Relaxed structures: In3Zr on amorphous ZrO2

The learned potential PET-MAD made the oxide and the electrode by melting and quenching. DFT then relaxed the atoms toward forces of 0.1 eV/Å.

A periodic stack of oxide and electrode (In36O84Zr54), relaxed in r2SCAN:
174
Lattice="10.5 0 0 0 10.5 0 0 0 27.3104" pbc="T T T"
O 3.108 7.603 0.307
Zr 0.998 6.417 0.386
Zr 9.315 9.664 0.719
Zr 9.895 2.735 0.86
O 7.995 7.915 0.879
O 3.195 0.642 0.957
O 0.169 0.779 1.121
Zr 6.694 1.411 1.101
O 0.396 4.598 1.086
O 5.131 3.027 1.231
O 0.133 8.078 1.315
O 7.898 3.168 1.482
O 4.984 8.9 1.53
O 4.856 6.029 1.809
O 7.656 10.202 1.812
Zr 6.627 4.775 1.869
O 2.481 2.89 1.972
O 2.005 6.33 2.263
Zr 1.727 0.534 2.422
Zr 6.788 8.361 2.385
O 2.38 9.143 2.479
Zr 3.706 7.57 2.644
O 7.524 6.281 2.831
O 10.284 2.836 2.933
O 5.811 1.275 3.032
Zr 1.23 4.418 3.117
Zr 4.251 2.763 3.243
Zr 0.804 7.939 3.409
O 0.162 9.952 3.505
O 10.397 6.029 3.553
O 5.861 4.133 3.688
O 5.304 7.917 3.915
O 2.733 1.279 4.036
O 8.398 1.076 4.141
O 3.111 4.358 4.058
O 7.875 8.554 4.086
Zr 8.678 6.534 4.533
O 2.526 7.569 4.496
Zr 9.476 2.751 4.893
Zr 6.487 1.091 5.029
O 8.522 4.559 4.954
O 0.82 3.712 5.089
Zr 9.311 9.989 5.132
O 4.772 2.336 5.249
O 10.103 8.014 5.192
O 4.961 10.254 5.62
Zr 6.365 4.4 5.656
Zr 6.064 8.359 5.73
O 6.998 6.482 5.827
Zr 3.256 0.793 5.909
O 7.359 2.626 6.013
O 10.069 1.149 6.108
Zr 2.768 4.224 6.088
O 7.44 9.96 6.104
O 2.184 9.753 6.442
O 4.661 4.731 6.527
Zr 2.634 7.762 6.532
O 2.02 5.85 6.804
O 4.536 7.803 6.842
O 2.715 2.391 7.157
In 9.938 1.117 8.349
In 9.306 8.841 9.036
In 2.584 2.59 9.264
In 7.075 4.388 9.337
In 1.542 7.532 9.519
In 4.341 8.858 10.111
In 10.208 3.308 10.392
In 9.044 6.188 10.538
In 1.434 0.072 10.588
In 7.666 1.797 10.677
In 3.244 5.368 10.676
In 4.711 1.021 11.395
Zr 7.116 9.465 11.351
In 5.793 6.651 11.657
In 10.079 8.641 11.928
Zr 2.2 2.806 12.025
In 5.374 3.826 12.267
In 2.735 7.834 12.49
In 0.829 5.56 12.76
Zr 9.867 1.012 12.977
Zr 8.783 3.825 12.988
Zr 5.197 9.192 13.543
In 2.264 0.103 13.569
In 6.919 1.28 13.573
Zr 8.212 6.887 13.554
Zr 3.669 5.547 14.364
Zr 4.186 2.151 14.649
In 1.068 3.054 14.726
Zr 0.584 7.979 14.702
In 8.205 9.478 14.971
In 6.466 4.399 15.148
In 5.957 7.303 15.738
In 9.663 5.317 15.862
Zr 3.342 8.973 15.873
Zr 8.532 2.232 15.974
In 0.373 0.164 16.096
In 5.848 0.311 16.385
In 1.932 6.311 16.797
In 3.685 3.882 17.022
In 2.943 1.058 17.322
In 9.58 8.023 17.37
In 0.609 3.116 17.707
In 6.539 3.299 18.035
In 7.56 6.095 18.021
In 8.282 0.441 18.298
Zr 4.626 6.373 18.327
In 6.408 8.823 18.697
In 3.338 9.035 18.884
O 6.322 3.462 20.299
O 4.403 5.92 20.335
O 1.161 0.275 20.846
O 0.702 7.535 20.805
O 2.936 2.375 20.93
O 8.219 5.636 20.901
Zr 6.308 6.583 21.114
O 5.007 0.918 21.234
O 1.709 5.17 21.235
Zr 10.208 5.811 21.314
O 6.666 8.566 21.315
O 7.856 1.578 21.422
Zr 4.801 3.068 21.529
O 10.083 3.697 21.488
Zr 2.924 6.895 21.491
Zr 3.038 0.292 21.592
Zr 7.977 3.511 21.692
Zr 0.268 9.28 21.663
Zr 6.761 0.024 21.997
Zr 1.586 3.291 22.152
O 8.843 9.69 22.18
O 2.409 8.934 22.417
O 6.283 4.823 22.466
O 4.778 7.208 22.454
O 3.441 4.015 22.876
O 9.998 6.21 23.188
O 2.139 1.309 23.251
O 5.739 2.486 23.254
O 2.522 6.485 23.443
O 5.228 10.09 23.538
O 8.42 3.507 23.746
O 0.232 8.949 23.71
O 1.046 3.95 24.101
O 7.43 0.561 24.186
Zr 5.328 8.108 24.158
Zr 8.857 9.573 24.24
O 7.373 8.139 24.352
Zr 6.173 4.326 24.46
Zr 1.823 8.069 24.555
Zr 2.83 4.813 24.714
O 10.015 0.81 24.753
Zr 5.333 1.28 24.919
Zr 9.769 5.093 24.874
O 4.799 5.827 24.938
O 7.713 5.578 24.951
O 3.659 8.629 25.127
Zr 1.513 0.911 25.189
Zr 8.522 2.087 25.256
O 4.219 3.198 25.353
O 1.426 6.331 25.627
O 3.541 0.811 25.772
O 6.651 2.705 25.758
O 1.563 9.598 26.043
O 9.568 3.511 26.232
O 9.021 8.998 26.189
Zr 7.731 7.187 26.314
O 5.677 7.914 26.34
O 9.626 6.313 26.514
O 1.478 2.346 26.588
O 5.694 0.426 26.904
O 3.081 4.817 26.93
Zr 4.596 6.254 27.09
Zr 3.9 9.565 27.127
O 8.52 1.207 27.212
Zr 3.33 2.632 27.298
O 6.569 5.57 27.287

A periodic stack of oxide and electrode (In36O84Zr54), relaxed in r2SCAN:
174
Lattice="10.5 0 0 0 10.5 0 0 0 27.1733" pbc="T T T"
Zr 2.398 3.344 0.25
Zr 7.038 5.758 0.329
O 6.136 9.762 0.339
Zr 7.412 1.088 0.463
O 3.279 1.449 0.545
Zr 9.623 3.47 0.688
O 0.89 4.716 0.965
O 3.07 6.595 1.28
O 0.336 7.381 1.295
Zr 9.278 8.918 1.382
O 8.824 5.263 1.542
O 7.899 2.906 1.577
O 0.417 2.267 1.66
Zr 2.216 8.619 1.708
O 5.903 1.32 1.95
O 6.044 5.189 2.017
O 3.482 3.503 2.099
O 0.553 9.819 2.093
O 8.57 0.269 2.254
O 3.68 9.961 2.313
Zr 4.005 1.559 2.573
O 8.207 7.87 2.603
Zr 3.962 5.416 2.75
Zr 0.276 5.837 2.765
Zr 10.484 1.028 3.135
Zr 7.614 4.361 3.171
O 6.213 9.579 3.529
O 2.073 1.349 3.649
O 2.476 8.085 3.606
O 1.979 5.257 3.746
O 4.811 7.02 3.698
Zr 7.064 0.952 3.86
O 6.305 3.076 3.92
O 8.928 2.167 4.007
O 9.529 4.778 3.961
Zr 4.339 9.116 4.215
O 10.495 7.215 4.266
Zr 7.406 8.184 4.424
O 4.743 1.001 4.462
O 7.246 5.967 4.634
O 4.28 4.551 4.688
O 8.29 9.985 4.941
O 0.169 0.543 5.31
Zr 1.639 7.667 5.494
Zr 2.164 1.072 5.592
Zr 5.207 6.236 5.646
O 2.904 9.652 5.601
O 5.666 8.212 5.694
Zr 5.407 2.873 5.769
O 0.857 2.988 5.786
Zr 2.276 4.453 5.756
Zr 9.32 5.888 5.753
O 7.103 1.746 5.87
Zr 9.312 2.403 6.028
O 3.245 6.513 6.12
O 3.378 2.63 6.192
O 8.536 7.728 6.19
O 0.78 5.812 6.273
O 8.784 4.189 6.607
Zr 9.4 9.622 6.634
O 5.803 4.619 6.789
O 0.602 8.714 6.799
O 9.273 1.069 7.571
In 5.424 4.681 8.915
In 5.746 1.726 9.122
In 2.426 4.527 9.307
In 7.879 8.918 9.293
In 1.76 1.537 9.37
Zr 8.885 1.079 9.596
In 10.13 6.51 9.61
In 10.158 3.657 10.342
In 0.485 9.336 10.291
In 7.018 6.718 10.704
In 2.246 7.187 11.158
In 7.255 3.498 11.348
In 3.892 2.111 11.612
Zr 4.577 5.203 11.58
In 6.466 0.512 11.716
In 0.187 1.151 12.102
Zr 8.471 9.082 12.344
Zr 1.791 4.24 12.409
In 9.914 6.375 12.718
In 2.955 9.891 12.706
In 5.497 8.348 12.885
Zr 9.587 3.526 13.556
Zr 6.883 5.751 13.579
Zr 3.162 6.786 14.022
In 0.498 8.776 14.073
In 4.338 3.841 14.334
Zr 1.818 1.65 14.599
In 8.964 0.706 14.669
In 7.062 3.173 15.219
In 7.69 8.597 15.257
In 1.268 4.688 15.372
In 8.907 5.762 15.746
Zr 2.832 9.223 15.719
In 4.467 1.251 16.115
In 5.457 6.605 16.102
Zr 9.725 2.783 16.754
In 0.76 0.29 17.06
In 2.704 6.508 17.23
In 7.311 0.818 17.327
In 0.187 8.077 17.251
In 2.068 2.938 17.716
In 5.117 9.277 17.727
In 4.854 3.641 17.904
Zr 7.767 7.816 18.132
In 7.625 4.607 18.187
Zr 0.104 5.35 18.362
In 5.338 6.36 19.165
In 9.604 1.979 19.472
O 8.118 8.955 19.852
O 4.543 10.101 20.113
O 0.89 5.356 20.217
O 1.646 8.606 20.584
Zr 10.06 8.773 20.581
Zr 2.582 6.61 20.666
O 5.949 3.068 20.847
Zr 6.34 9.54 20.847
O 9.882 0.326 20.999
O 9.164 3.415 21.184
O 9.432 6.942 21.303
Zr 3.14 9.853 21.515
O 3.166 4.97 21.798
O 3.769 7.801 21.84
Zr 4.311 3.29 21.922
Zr 10.189 5.056 21.867
O 7.19 0.521 21.986
O 3.113 1.531 22.032
O 6.617 7.948 22.072
Zr 7.313 3.462 22.271
O 1.315 6.599 22.647
O 4.919 9.824 22.689
O 9.776 8.947 22.788
Zr 9.079 0.415 22.893
O 8.369 5.199 22.876
O 5.75 4.647 22.975
Zr 8.342 7.234 23.142
O 1.959 9.976 23.26
O 5.649 2.38 23.448
O 0.625 4.13 23.463
Zr 5.023 7.786 23.55
O 8.338 2.304 23.679
Zr 2.39 5.319 23.827
O 0.175 1.263 23.866
O 3.312 3.426 23.913
Zr 5.98 0.494 24.029
Zr 2.251 1.508 23.965
Zr 1.057 8.295 24.076
O 7.736 9.948 24.356
O 9.846 6.935 24.492
O 6.856 7.245 24.51
O 3.015 7.719 24.48
O 4.391 5.857 24.622
Zr 9.917 2.961 24.848
Zr 5.233 3.959 24.936
O 3.756 0.791 24.985
O 5.279 9.204 25.123
O 1.784 5.826 25.742
O 1.354 2.635 25.772
O 6.071 1.337 26.023
O 0.704 8.393 26.001
O 6.759 4.426 26.102
O 9.665 4.614 26.071
Zr 7.122 8.694 26.057
Zr 3.635 6.824 26.422
O 8.999 2.09 26.493
Zr 10.458 6.504 26.478
O 3.892 4.33 26.583
Zr 4.382 10.481 26.787
O 5.637 7.056 26.92
O 8.433 7.307 27.009
O 8.556 9.927 26.957
O 3.247 8.794 27.067

A periodic stack of oxide and electrode (In36O84Zr54), relaxed in r2SCAN:
174
Lattice="10.5 0 0 0 10.5 0 0 0 26.7949" pbc="T T T"
O 2.963 2.269 0.008
Zr 7.719 9.569 0.081
Zr 4.005 4.195 0.163
O 5.827 5.329 0.205
O 9.486 3.43 0.346
Zr 7.546 2.182 0.441
O 1.82 8.31 0.508
O 0.883 0.939 0.839
O 9.778 9.03 0.849
O 3.024 5.753 1.036
O 6.17 0.318 1.102
O 3.417 10.47 1.236
O 8.636 0.695 1.296
O 8.162 5.983 1.326
Zr 6.137 6.877 1.493
O 1.343 3.471 1.71
O 0.345 5.983 1.717
O 4.744 8.311 1.738
Zr 2.632 1.758 2.117
O 7.431 8.501 2.062
O 7.436 3.234 2.2
O 4.051 3.592 2.243
Zr 2.652 8.776 2.3
Zr 9.759 4.012 2.393
Zr 10.142 0.171 2.497
Zr 9.324 7.298 2.523
Zr 2.345 4.995 2.941
Zr 5.651 9.892 2.986
O 1.777 0.131 3.103
O 4.393 1.183 3.236
O 0.359 8.643 3.184
O 10.097 2.174 3.287
Zr 5.815 2.699 3.3
O 6.003 6.212 3.321
O 2.576 7.01 3.389
O 8.897 5.437 3.546
O 6.789 0.971 3.909
O 3.937 9.313 3.957
O 0.62 4.529 4.109
O 2.397 2.454 4.24
O 9.245 10.299 4.318
O 8.942 7.57 4.656
O 3.219 5.046 4.842
O 6.52 9.046 4.758
Zr 2.888 0.367 4.978
O 5.807 3.524 5.035
Zr 6.58 6.992 5.021
Zr 0.52 2.608 5.258
Zr 0.088 8.96 5.347
Zr 9.706 5.659 5.429
Zr 2.943 7.115 5.395
Zr 7.694 0.024 5.546
O 0.864 0.656 5.638
O 0.785 6.927 5.729
O 2.144 9.014 5.672
O 9.299 3.63 5.912
O 4.853 7.09 5.92
Zr 3.674 3.427 6.09
O 7.603 5.614 6.071
O 3.965 1.453 6.211
O 7.487 1.665 6.614
Zr 7.229 3.605 6.612
O 1.748 3.386 6.704
O 9.134 9.421 6.836
O 5.224 3.895 7.438
In 9.602 5.898 8.628
In 1.972 4.657 8.806
In 3.745 7.402 8.753
Zr 9.046 9.081 8.849
In 1.879 9.697 8.965
In 6.065 10.127 8.956
Zr 5.026 4.645 9.262
In 6.709 7.126 9.359
In 3.72 1.396 9.538
In 7.863 3.809 9.961
In 9.172 1.25 10.518
In 0.761 7.462 10.453
In 0.261 3.859 11.072
In 4.225 9.422 11.419
Zr 6.174 1.595 11.462
In 3.365 6.454 11.539
Zr 3.24 3.353 11.587
Zr 8.625 6.494 11.589
In 7.527 9.362 11.633
Zr 1.405 0.789 11.706
In 6.002 4.525 12.252
In 0.168 8.808 12.975
In 5.994 7.218 13.057
Zr 0.774 5.909 13.248
Zr 8.801 3.929 13.357
In 9.11 0.879 13.533
In 3.785 1.026 13.572
Zr 1.231 2.951 13.999
Zr 3.296 8.388 14.088
In 6.426 2.337 14.327
Zr 6.228 9.768 14.448
In 3.428 5.118 14.475
In 8.647 6.791 14.671
Zr 1.306 0.09 15.268
In 0.936 7.732 15.996
In 8.913 9.572 15.971
In 5.155 7.072 16.058
In 9.852 2.196 16.25
In 0.468 4.944 16.15
In 2.956 2.478 16.462
In 7.722 4.182 16.455
In 4.046 9.911 16.7
In 6.183 1.689 17.191
In 4.908 4.406 17.42
In 7.766 6.871 17.509
In 6.696 9.497 17.99
In 1.462 10.284 18.112
In 9.045 0.833 18.715
O 1.624 6.232 19.72
O 4.226 4.575 19.86
O 4.338 7.856 20.114
O 2.28 9.905 20.119
O 4.724 1.391 20.238
O 6.964 3.493 20.444
Zr 4.391 9.88 20.367
O 9.932 8.356 20.516
Zr 3.384 6.288 20.632
Zr 4.991 3.15 21.017
O 9.784 4.681 21.048
Zr 0.337 6.532 21.145
Zr 0.583 9.982 21.197
O 6.208 9.495 21.458
O 7.028 6.438 21.591
Zr 8.034 8.514 21.565
O 1.171 1.538 21.658
Zr 7.875 4.459 21.768
O 1.912 7.614 22
Zr 0.402 3.264 22.18
O 1.476 5.007 22.31
O 9.09 10.157 22.319
O 3.816 10.187 22.444
O 4.144 5.697 22.504
O 3.67 2.842 22.615
O 9.425 7.149 22.666
O 6.188 4.021 22.86
O 9.107 2.847 22.95
O 1.266 9.97 23.08
O 6.836 1.177 23.311
Zr 5.914 6.512 23.27
Zr 2.595 1.108 23.419
O 7.233 8.386 23.486
Zr 5.631 9.911 23.511
O 4.605 8.05 23.708
Zr 2.522 8.342 23.799
Zr 8.81 0.908 23.934
Zr 2.812 4.64 23.852
O 1.489 2.905 23.999
O 7.55 5.88 24.305
Zr 5.894 2.751 24.438
O 4.494 1.171 24.464
Zr 9.044 7.562 24.577
O 2.617 6.514 24.764
O 4.497 4.226 24.931
O 0.687 8.041 25.017
O 9.161 9.552 25.138
O 0.044 1.204 25.195
O 2.594 10.134 25.178
O 7.483 3.462 25.502
O 5.793 9.656 25.594
O 7.709 0.905 25.674
O 9.871 5.987 25.743
O 1.928 4.461 25.926
Zr 0.582 9.815 26.134
O 7.605 7.597 26.234
Zr 7.98 5.294 26.251
Zr 0.874 2.7 26.394
Zr 4.529 0.484 26.478
Zr 1.316 6.452 26.523
O 5.487 2.413 26.634

A periodic stack of oxide and electrode (In36O84Zr54), relaxed in r2SCAN:
174
Lattice="10.5 0 0 0 10.5 0 0 0 26.1012" pbc="T T T"
Zr 7.062 8.405 0.031
O 5.805 3.622 0.106
Zr 7.61 5.051 0.145
Zr 6.56 1.516 0.228
O 8.422 2.905 0.212
O 7.915 10.285 0.288
Zr 3.739 9.767 0.358
Zr 4.215 5.106 0.462
O 2.404 5.867 0.781
O 10.191 1.137 1.027
O 8.173 7.028 1.178
O 2.435 0.617 1.301
O 0.314 3.635 1.355
O 10.346 8.914 1.377
O 4.973 0.858 1.522
O 3.253 3.632 1.625
O 5.737 8.767 1.714
O 3.086 8.566 1.806
O 0.142 6.368 1.907
O 7.76 4.407 2.121
O 5.115 5.921 2.129
O 7.327 1.563 2.241
Zr 9.06 2.668 2.245
Zr 1.57 4.925 2.348
Zr 0.813 10.456 2.441
Zr 3.59 1.919 2.67
Zr 9.331 7.581 2.965
Zr 6.475 10.312 3.021
Zr 4.327 7.687 3.079
O 8.249 9.361 3.239
Zr 6.394 4.957 3.5
O 9.965 1.169 3.563
O 5.003 3.39 3.728
O 2.673 6.332 3.67
O 2.028 1.168 3.765
O 9.93 3.757 3.827
O 7.795 6.471 4.042
O 0.265 9.073 4.049
O 4.825 0.811 4.118
O 2.187 3.789 4.163
O 5.717 8.769 4.334
O 3.171 8.732 4.521
O 10.357 6.518 4.633
Zr 0.701 2.435 4.826
O 7.32 0.773 4.907
O 5.198 6.12 4.861
O 7.341 3.79 4.967
Zr 1.589 7.605 5.121
Zr 9.096 10.301 5.067
Zr 5.882 2.309 5.284
Zr 3.486 4.951 5.304
Zr 9.155 4.992 5.421
Zr 6.92 7.403 5.84
Zr 4.446 9.839 5.75
O 8.406 8.689 5.933
O 10.247 1.111 6.233
O 2.371 6.193 6.298
O 4.461 3.495 6.372
O 10.403 3.758 6.436
O 5.038 1.056 6.713
O 7.97 5.947 6.669
O 5.607 8.638 6.927
In 2.27 9.647 7.772
Zr 0.391 2.316 7.86
Zr 3.814 2.177 8.01
In 5.222 5.544 8.921
Zr 5.507 8.591 8.949
In 0.004 9.147 9.379
In 2.406 4.396 9.507
In 8.147 7.25 9.596
In 6.248 2.922 9.853
In 2.973 7.47 9.959
In 1.778 1.089 10.226
In 10.202 5.306 10.191
In 7.694 10.296 10.22
In 9.051 2.522 10.365
In 4.5 0.35 10.515
In 5.631 6.806 11.728
In 3.901 3.089 11.827
Zr 10.074 0.261 12.042
In 1.245 8.411 11.953
In 0.798 3.003 12.363
In 7.086 4.228 12.448
Zr 2.073 5.637 12.362
In 8.305 8.393 12.508
In 5.622 9.656 12.918
In 9.513 5.778 13.222
Zr 2.877 0.403 13.268
Zr 5.717 1.966 14.095
In 3.482 7.997 14.191
In 4.265 5.058 14.349
Zr 0.079 8.508 14.651
In 0.315 1.137 14.833
In 6.796 7.085 14.793
In 8.107 10.496 14.816
In 8.493 3.148 14.931
In 1.011 4.534 15.102
In 3.185 2.255 15.722
In 4.99 10.168 16.027
In 2.007 7.152 16.494
In 2.14 10.137 16.464
In 5.757 3.962 16.559
In 9.361 6.732 16.594
Zr 4.971 6.851 17.169
In 7.212 8.841 17.345
Zr 7.354 1.577 17.38
Zr 0.474 2.512 17.543
Zr 9.88 10.093 17.518
In 2.81 4.556 17.567
In 8.621 4.349 17.747
O 5.161 6.726 19.188
O 0.184 9.424 19.387
O 6.827 1.652 19.469
O 0.978 2.634 19.624
O 7.479 5.419 19.761
O 2.918 0.759 19.864
O 0.166 6.233 19.97
Zr 7.53 10.305 20.117
Zr 6.805 3.562 20.221
O 2.795 7.792 20.16
O 5.761 9.23 20.21
O 4.784 3.913 20.275
Zr 0.733 0.718 20.393
Zr 0.174 4.352 20.509
Zr 3.794 5.999 20.534
Zr 6.877 7.104 20.466
Zr 0.729 7.989 20.659
O 8.397 8.543 20.835
Zr 3.799 9.648 20.782
Zr 3.261 2.578 20.859
O 2.295 4.56 21.023
O 9.288 0.815 21.102
O 8.801 3.711 21.376
O 1.852 9.598 21.745
O 5.449 6.337 21.767
O 1.587 1.923 22.017
O 4.199 0.909 22.065
O 6.535 2.859 22.152
O 7.043 10.483 22.231
O 8.025 6.626 22.416
O 0.298 4.971 22.525
O 3.062 6.662 22.567
O 0.053 8.089 22.593
Zr 8.322 1.698 22.716
O 4.371 8.842 22.653
O 3.628 3.347 22.804
Zr 8.579 8.656 22.947
Zr 8.856 4.971 23.173
Zr 2.176 4.958 23.313
Zr 5.391 10.469 23.541
Zr 2.176 8.412 23.646
Zr 2.51 1.649 23.842
O 9.406 2.952 23.837
Zr 5.069 7.029 23.785
O 9.118 10.485 23.775
Zr 5.479 3.363 23.885
O 6.637 8.464 23.974
O 7.12 4.618 24.202
O 6.856 1.62 24.298
O 3.069 10.246 24.438
O 4.238 5.121 24.461
O 1.395 6.503 24.49
O 4.442 1.815 24.728
O 1.765 3.479 24.728
O 0.758 1.113 24.829
O 3.788 7.912 25.051
O 9.037 8.166 25.069
O 9.453 5.366 25.273
O 1.038 8.866 25.289
Zr 10.489 2.83 25.574
O 5.58 10.088 25.559
Zr 9.915 10.14 25.634
O 6.083 6.502 25.716
Zr 0.173 7.058 26.014

A periodic stack of oxide and electrode (In36O84Zr54), relaxed in r2SCAN:
174
Lattice="10.5 0 0 0 10.5 0 0 0 25.5139" pbc="T T T"
Zr 1.761 2.461 0.047
Zr 1.901 7.941 0.208
Zr 9.36 0.29 0.285
Zr 9.541 5.636 0.534
Zr 7.059 2.881 0.564
O 2.977 3.994 0.633
O 0.594 9.452 0.854
O 5.987 9.93 0.959
O 0.466 4.017 1.055
O 3.326 6.477 1.117
O 2.992 1.185 1.158
O 0.705 6.605 1.15
O 0.359 1.472 1.325
O 3.144 9.084 1.29
O 5.907 7.235 1.412
O 5.604 4.357 1.547
O 8.261 1.498 1.636
O 8.366 4.242 1.585
O 8.502 9.501 1.82
O 5.801 1.792 1.916
O 8.744 6.74 2.035
Zr 1.985 5.107 2.122
Zr 1.704 0.021 2.292
Zr 6.966 5.766 2.523
Zr 9.87 2.797 2.641
Zr 4.149 7.794 2.6
Zr 6.966 0.115 2.72
Zr 5.076 3.088 3.386
O 3.242 4.132 3.409
Zr 9.178 8.216 3.363
O 5.466 9.174 3.479
O 0.344 4.416 3.612
O 2.559 6.726 3.6
O 1.108 1.663 3.672
O 5.238 6.365 3.697
O 0.252 9.595 3.689
O 2.854 9.538 3.79
O 3.736 1.607 3.855
O 6.9 4.107 3.88
O 8.945 1.83 4.075
O 7.742 6.765 4.251
O 7.87 9.368 4.35
O 6.135 1.101 4.577
O 0.005 7.173 4.66
Zr 6.286 7.923 5.006
Zr 4.305 10.443 5
Zr 2.369 2.631 5.093
Zr 1.732 8.312 5.086
Zr 10.227 0.701 5.181
Zr 3.792 5.707 5.219
O 4.783 3.901 5.375
O 4.033 7.927 5.392
Zr 0.177 5.34 5.474
O 2.108 4.534 5.765
Zr 6.94 4.54 5.865
O 0.656 2.18 6.184
O 8.917 4.879 6.164
O 0.977 9.839 6.208
O 3.249 1.199 6.306
O 5.779 6.274 6.269
O 5.844 9.558 6.253
Zr 7.031 0.911 6.512
O 8.851 0.417 6.593
O 6.949 2.837 6.817
Zr 4.498 8.258 7.562
In 1.876 6.93 7.718
Zr 2.303 10.392 7.655
In 10.187 2.507 8.458
In 1.551 4.523 9.347
In 5.981 10.399 9.276
In 10.303 7.339 9.619
In 6.594 7.369 9.622
In 2.766 1.949 9.844
In 3.971 6.102 9.765
In 8.503 4.686 10.007
In 0.482 10.411 10.123
In 5.696 3.691 10.223
In 3.439 9.28 10.278
Zr 7.992 1.807 10.383
In 8.437 9.489 10.816
In 4.901 1.343 11.775
In 0.332 2.356 11.791
Zr 3.245 4.099 11.985
In 0.511 5.334 12.03
Zr 8.451 6.831 11.955
Zr 5.876 9.095 12.346
In 0.392 8.442 12.65
In 5.864 5.788 12.653
In 3.33 7.274 12.663
Zr 8.424 3.84 13.117
Zr 2.527 10.288 13.082
In 7.475 1.093 13.485
In 5.637 3.375 14.337
In 8.236 8.78 14.256
In 10.48 1.223 14.441
In 2.896 2.439 14.48
In 2.135 5.302 14.669
In 9.727 6.175 14.817
In 4.928 0.031 14.954
In 5.89 7.515 15.257
In 3.073 8.105 15.621
In 0.167 8.888 15.865
In 9.753 3.595 16.012
In 7.172 4.856 16.198
Zr 2.269 0.406 16.59
In 7.273 10.231 16.666
In 4.777 2.346 17.13
In 1.951 3.38 17.147
Zr 4.372 5.531 17.153
In 9.755 0.972 17.356
Zr 1.136 6.305 17.449
Zr 8.322 7.324 17.428
O 2.414 0.036 18.552
O 9.787 6.794 18.819
O 6.919 7.202 19.061
O 6.959 0.787 19.189
O 1.216 5.021 19.176
O 4.724 5.473 19.192
O 1.789 7.615 19.251
O 8.165 4.168 19.367
Zr 6.725 9.196 19.524
O 4.773 9.787 19.47
Zr 1.302 1.421 19.72
O 10.236 2.75 19.796
Zr 8.273 2.132 19.911
Zr 2.872 5.865 20.045
Zr 2.957 9.129 19.97
Zr 9.96 4.884 20.134
Zr 6.707 5.368 20.096
Zr 5.179 1.24 20.382
O 3.177 2.003 20.355
Zr 10.338 8.137 20.425
O 8.508 8.982 20.49
O 0.965 9.89 20.513
O 6.39 2.926 20.683
O 8.445 6.081 21.167
O 3.712 7.423 21.174
O 0.7 6.55 21.361
O 6.376 10.217 21.438
O 2.609 4.579 21.631
O 8.779 1.216 21.779
O 1.127 1.644 21.891
O 10.376 4.136 21.91
O 3.119 9.82 21.885
O 6.087 5.291 22.015
O 4.782 1.842 22.291
Zr 2.92 2.663 22.434
Zr 8.054 9.674 22.444
O 10.113 8.964 22.483
Zr 1.179 10.237 22.741
O 8.056 3.703 22.784
Zr 6.038 3.34 22.896
Zr 1.155 5.391 22.98
O 7.188 7.906 22.987
Zr 9.732 2.538 23.07
Zr 3.82 8.139 23.113
Zr 7.795 5.915 23.192
O 4.183 4.012 23.682
O 1.277 3.456 23.828
O 9.877 5.64 24.021
O 2.458 6.618 24.024
O 2.194 9.061 24.066
O 0.156 0.812 24.179
O 2.934 1.42 24.151
O 4.963 9.507 24.175
O 5.071 6.965 24.35
O 8.04 9.857 24.534
O 6.559 4.54 24.646
O 5.875 1.942 24.696
O 8.76 2.298 24.898
O 7.936 6.733 25.144
Zr 6.559 8.315 25.175
Zr 4.575 5.182 25.294
Zr 4.592 0.579 25.43
